Relaxed structures from a DFT study of interstitial H near the interface of amorphous HfO2 on monolayer MoS2

They can include metastable forms and reference structures, such as a clean host or a free molecule. Learned potentials proposed many of the starting structures, and made any amorphous part.

A periodic cell (H17Hf92Mo32O192S64, charge -1), relaxed in HSE06+D3(BJ):
397
Lattice="12.6898 10.9897 0 -12.6898 10.9897 0 0 0 19.6023" pbc="T T T"
S -3.456 4.077 1.537
S -0.279 4.075 1.547
S -5.065 6.837 1.532
S -1.87 6.823 1.521
S 1.301 6.825 1.543
S 7.625 6.827 1.526
S -0.278 9.589 1.526
S 2.884 9.589 1.547
S 9.222 9.591 1.544
S -5.065 12.326 1.544
S 7.622 12.326 1.525
S -6.655 15.067 1.545
S -3.456 15.062 1.547
S 6.034 15.072 1.539
S -1.87 17.807 1.517
S 1.302 17.817 1.543
S -0.27 20.576 1.518
S 1.3 1.333 1.56
S 2.87 4.073 1.579
S 4.44 6.838 1.569
S -9.8 9.591 1.554
S -6.652 9.588 1.575
S -3.468 9.601 1.56
S 6.034 9.583 1.557
S -8.239 12.327 1.565
S -1.872 12.333 1.572
S 1.291 12.323 1.561
S 4.445 12.328 1.554
S 10.822 12.334 1.556
S -0.282 15.062 1.551
S 2.868 15.066 1.575
S 4.442 17.835 1.573
Mo -1.86 19.645 3.042
Mo -0.288 0.408 3.084
Mo -1.874 3.18 3.088
Mo 1.288 3.159 3.11
Mo -6.642 5.917 3.076
Mo -3.472 5.919 3.056
Mo -0.289 5.913 3.074
Mo 2.874 5.912 3.1
Mo 6.046 5.916 3.076
Mo -8.229 8.668 3.107
Mo -5.063 8.659 3.079
Mo -1.863 8.657 3.053
Mo 1.297 8.659 3.071
Mo 4.459 8.667 3.096
Mo 7.624 8.655 3.064
Mo -9.818 11.411 3.109
Mo -6.647 11.415 3.101
Mo -3.478 11.422 3.089
Mo -0.29 11.399 3.095
Mo 2.87 11.411 3.101
Mo 6.042 11.413 3.082
Mo 9.21 11.419 3.066
Mo 1.289 14.149 3.11
Mo -8.228 14.156 3.103
Mo -5.058 14.162 3.074
Mo -1.874 14.169 3.1
Mo 4.462 14.156 3.095
Mo 7.632 14.16 3.06
Mo -3.471 16.909 3.058
Mo -0.288 16.904 3.073
Mo 2.875 16.903 3.099
Mo 1.298 19.65 3.073
S 1.271 1.319 4.636
S -3.477 4.097 4.604
S -0.297 4.101 4.627
S 2.882 4.083 4.647
S -5.05 6.829 4.606
S -1.891 6.828 4.587
S 1.29 6.833 4.623
S 4.472 6.83 4.627
S 7.638 6.834 4.602
S -9.823 9.57 4.637
S -6.634 9.578 4.642
S -3.457 9.554 4.579
S -0.284 9.552 4.597
S 2.869 9.57 4.629
S 6.057 9.579 4.626
S 9.23 9.553 4.556
S -8.23 12.328 4.646
S -5.063 12.342 4.627
S -1.895 12.326 4.628
S 1.277 12.309 4.636
S 4.464 12.325 4.633
S 7.627 12.336 4.607
S 10.79 12.322 4.606
S -6.631 15.083 4.618
S -3.475 15.092 4.614
S -0.292 15.094 4.63
S 2.887 15.072 4.643
S 6.061 15.077 4.611
S -1.889 17.824 4.585
S 1.291 17.823 4.623
S 4.472 17.815 4.63
S -0.288 20.545 4.592
H 8.973 10.086 6.645
H -3.647 10.114 6.69
H -1.46 7.435 6.996
H -1.446 18.471 7.003
H -3.771 3.446 7.109
H -3.669 14.399 7.145
O -10.26 12.993 7.239
O 2.454 13.022 7.209
O -0.659 2.572 7.341
O -0.813 10.668 7.261
O 11.892 10.672 7.282
O 9.116 10.766 7.305
O -0.641 13.567 7.332
O -0.574 7.528 7.355
O -3.554 10.797 7.358
H 6.277 16.458 7.418
O -0.563 18.538 7.373
O -5.985 6.331 7.527
Hf 10.695 12.176 7.473
H -6.402 16.418 7.459
O 1.568 4.756 7.618
O 6.721 6.291 7.552
O 3.598 6.629 7.616
Hf -1.977 12.19 7.559
O 1.584 15.769 7.606
O 3.626 17.634 7.639
O -8.397 9.814 7.839
O 4.275 9.807 7.794
O -7.378 14.881 7.801
O 5.297 14.896 7.775
O 1.878 9.788 7.947
O -3.737 13.809 7.908
O 8.865 13.853 7.879
O -10.796 9.791 7.962
O 5.13 12.099 8.226
Hf 3.57 4.737 8.278
O -1.709 5.039 8.302
Hf 3.065 11.511 8.301
O -7.54 12.092 8.28
Hf 1.028 13.862 8.33
Hf 3.581 15.75 8.29
O -1.695 16.01 8.319
Hf 1.004 2.839 8.37
Hf -0.056 9.296 8.404
Hf -9.626 11.51 8.358
Hf -0.03 20.3 8.445
O -5.142 8.989 8.505
O 7.537 8.99 8.468
Hf 0.082 5.825 8.56
Hf -9.45 8.243 8.644
Hf 3.229 8.231 8.614
Hf 0.085 16.83 8.553
Hf -6.126 13.587 8.675
Hf 6.556 13.609 8.653
Hf 5.95 10.236 8.804
Hf -6.727 10.227 8.863
O 1.27 7.528 9.045
O 1.292 18.503 9.051
O 7.437 11.684 9.21
Hf -5.511 7.035 9.261
Hf 7.193 7.064 9.254
O -5.207 11.677 9.26
O 10.332 11.758 9.345
O 1.03 12.125 9.296
O 1.021 1.137 9.38
O -3.59 6.477 9.416
O -1.993 8.866 9.409
Hf -3.607 10.071 9.42
Hf 9.069 10.077 9.377
O -3.588 17.444 9.427
O -1.991 19.879 9.412
O 5.277 8.08 9.541
O -2.235 11.714 9.451
O 7.436 15.461 9.544
O 2.945 3.235 9.571
Hf -3.104 4.452 9.568
O -7.401 8.09 9.577
O 2.937 14.231 9.581
O -5.202 15.38 9.566
Hf -3.081 15.42 9.599
O 0.512 4.263 9.879
O 0.54 15.264 9.879
O 3.718 5.555 10.154
O 3.723 16.55 10.18
O -9.542 11.156 10.34
O 3.144 11.171 10.305
O -0.496 6.556 10.444
O 0.438 9.719 10.353
O -0.501 17.547 10.425
O 0.517 20.664 10.377
O -1.648 3.232 10.55
O -6.746 13.544 10.542
O 5.884 13.565 10.503
O -1.599 14.202 10.588
O 3.047 8.296 10.736
O 5.751 10.559 10.734
O 8.462 8.564 10.849
O -6.892 10.564 10.796
O 3.056 19.283 10.765
Hf -2.472 7.369 10.94
O -4.232 8.56 10.872
Hf -2.469 18.375 10.931
O -4.149 13.64 11.046
O 8.431 13.671 10.968
O 6.494 6.236 11.072
O -6.202 6.25 11.112
Hf 0.872 7.948 11.167
Hf 1.163 11.526 11.183
Hf 10.194 12.589 11.228
Hf 0.903 18.898 11.192
Hf -8.074 7.006 11.318
Hf 4.614 6.987 11.276
O -3.826 10.95 11.325
O 8.782 10.964 11.274
Hf -11.622 11.527 11.308
Hf -2.398 12.574 11.33
O -2.445 5.368 11.357
Hf 7.004 12.064 11.416
O -2.428 16.36 11.37
Hf 2.976 3.989 11.465
Hf -5.609 12.063 11.456
Hf 2.953 15.007 11.458
Hf 6.839 15.164 11.549
Hf -0.503 4.669 11.636
Hf -5.824 15.164 11.567
Hf -0.495 15.683 11.623
Hf 4.028 10.205 11.845
O 11.77 11.526 11.831
Hf -8.667 10.238 11.873
O 1.87 2.325 12.043
O 1.521 5.398 11.954
O 1.511 16.457 11.95
O -1.038 8.27 12.125
O 1.803 13.304 12.092
O -1.014 19.249 12.106
O -0.642 11.771 12.192
O 4.921 4.261 12.296
O 4.885 15.241 12.301
O -7.497 8.626 12.519
O 5.205 8.614 12.471
O 2.075 10.256 12.478
O -10.59 10.301 12.566
Hf -4.401 9.32 12.778
Hf 8.332 9.368 12.76
O -4.493 4.7 13.028
O -3.389 7.416 13
O 1.529 7.878 13.014
O -8.067 11.674 13.015
O 4.615 11.667 12.96
O 6.87 13.443 13.034
O -4.47 15.701 13.04
O -3.374 18.441 12.993
O 3.783 6.544 13.127
O -5.806 13.449 13.065
O 1.556 18.912 13.053
O -5.521 10.899 13.213
O 7.141 10.899 13.175
O 9.866 12.776 13.238
O 3.785 17.526 13.162
H 0.465 1.015 13.331
O -0.348 3.551 13.348
O -2.852 12.704 13.313
O -0.354 14.609 13.361
O -2.7 9.843 13.521
O 10.028 9.908 13.476
O -0.479 6.139 13.614
O 2.826 4.016 13.682
O 2.776 15.049 13.675
O -0.455 17.186 13.689
Hf 1.818 6.053 13.968
Hf 11.349 11.488 13.997
Hf 1.786 17.098 13.996
Hf -1.592 19.022 14.033
Hf 1.39 2.499 14.141
Hf -1.599 7.943 14.056
Hf -1.477 11.354 14.13
Hf 1.334 13.609 14.133
O -6.642 5.972 14.219
O 6.06 5.979 14.198
Hf 5.05 7.757 14.312
Hf -4.117 14.041 14.287
Hf 8.577 14.032 14.257
Hf 4.674 4.479 14.443
Hf -4.603 6.302 14.395
Hf -7.643 7.762 14.358
O -5.483 8.335 14.397
O 7.212 8.353 14.378
Hf 1.63 9.449 14.365
Hf 5.92 11.921 14.429
Hf 4.641 15.499 14.436
Hf -4.591 17.321 14.393
Hf 1.648 20.482 14.444
O -0.404 9.593 14.537
Hf -6.76 11.908 14.47
O -0.376 20.669 14.495
O 1.727 11.536 14.652
O 3.589 9.123 14.809
O -9.108 9.068 14.907
O -10.715 11.501 14.879
Hf -1.069 4.779 15.141
O -2.656 6.179 15.121
O 4.796 13.52 15.117
O -2.645 17.211 15.137
O -7.863 13.513 15.169
Hf -1.093 15.811 15.198
O 0.978 4.574 15.31
O -0.217 12.758 15.334
O 0.96 15.567 15.333
O -0.123 1.779 15.422
O -2.451 3.28 15.431
O 1.41 7.537 15.351
O 1.33 18.553 15.401
O -4.822 4.552 15.511
O 3.479 5.841 15.466
O -5.127 12.813 15.544
O 7.552 12.813 15.507
O -2.464 14.29 15.459
O -4.824 15.566 15.513
O 3.448 16.848 15.49
O 5.714 10.348 15.646
O -6.963 10.328 15.683
O 10.336 11.55 15.725
O 10.026 8.73 15.826
O -2.47 11.536 15.805
O -2.714 8.719 15.871
O 2.286 13.592 16.095
O 2.331 2.621 16.164
O 5.27 7.844 16.341
O -0.666 6.581 16.362
O -7.397 7.826 16.391
O -4.8 6.958 16.477
O 7.885 6.984 16.469
Hf 7.096 8.943 16.55
O -0.669 17.48 16.525
Hf -5.586 8.922 16.585
O 1.677 9.681 16.617
O -7.357 15.528 16.61
O 5.314 15.514 16.593
O -11.013 9.672 16.735
Hf 1.312 11.714 16.694
Hf 3.924 9.528 16.82
Hf -11.334 11.727 16.818
Hf -8.764 9.523 16.896
Hf -1.405 2.109 17.021
O 8.128 10.568 17.05
Hf -1.426 13.077 17.027
O -0.818 4.112 17.136
Hf -2.476 7.119 17.094
Hf -8.422 13.475 17.133
Hf 4.258 13.452 17.082
Hf -2.475 18.149 17.106
Hf 0.861 7.739 17.215
O -4.574 10.547 17.162
O -0.819 15.049 17.17
Hf 1.264 4.009 17.283
Hf -5.459 5.089 17.316
Hf -2.394 10.193 17.337
Hf 10.325 10.24 17.253
O 3.363 11.532 17.286
Hf 1.252 14.975 17.292
Hf -5.445 16.098 17.323
Hf 0.859 18.715 17.281
Hf 3.844 6.01 17.438
O -0.582 11.115 17.397
O -9.296 11.537 17.427
O 12.116 11.164 17.476
Hf -4.899 12.571 17.509
Hf 7.776 12.567 17.469
Hf 3.833 16.974 17.459
O 1.662 5.951 17.838
O 3.103 7.936 17.791
O 3.114 18.896 17.835
O -1.036 8.456 17.925
O -6.833 12.589 17.94
O 5.83 12.56 17.897
O 1.681 16.903 17.875
O -1.031 19.49 17.908
O 0.592 13.193 18.003
O 3.283 14.976 18.047
O 0.591 2.274 18.062
O 3.298 4.047 18.07
O 5.685 9.509 18.114
O 9.76 12.287 18.124
O 7.835 14.442 18.132
O -4.817 14.461 18.13
O -3.486 5.669 18.221
O -3.67 8.528 18.249
O 9.013 8.589 18.209
O -6.99 9.477 18.16
O -2.904 12.274 18.19
O -3.484 16.695 18.228
H 5.847 10.406 18.435
O -6.987 6.087 18.531
O 5.712 6.138 18.511
H -6.808 10.361 18.503
H -3.114 4.875 18.61
H -3.106 15.9 18.61
H -6.822 6.889 19.031
H 5.876 6.943 19.007
H -3.771 8.409 19.194
H 8.925 8.544 19.163
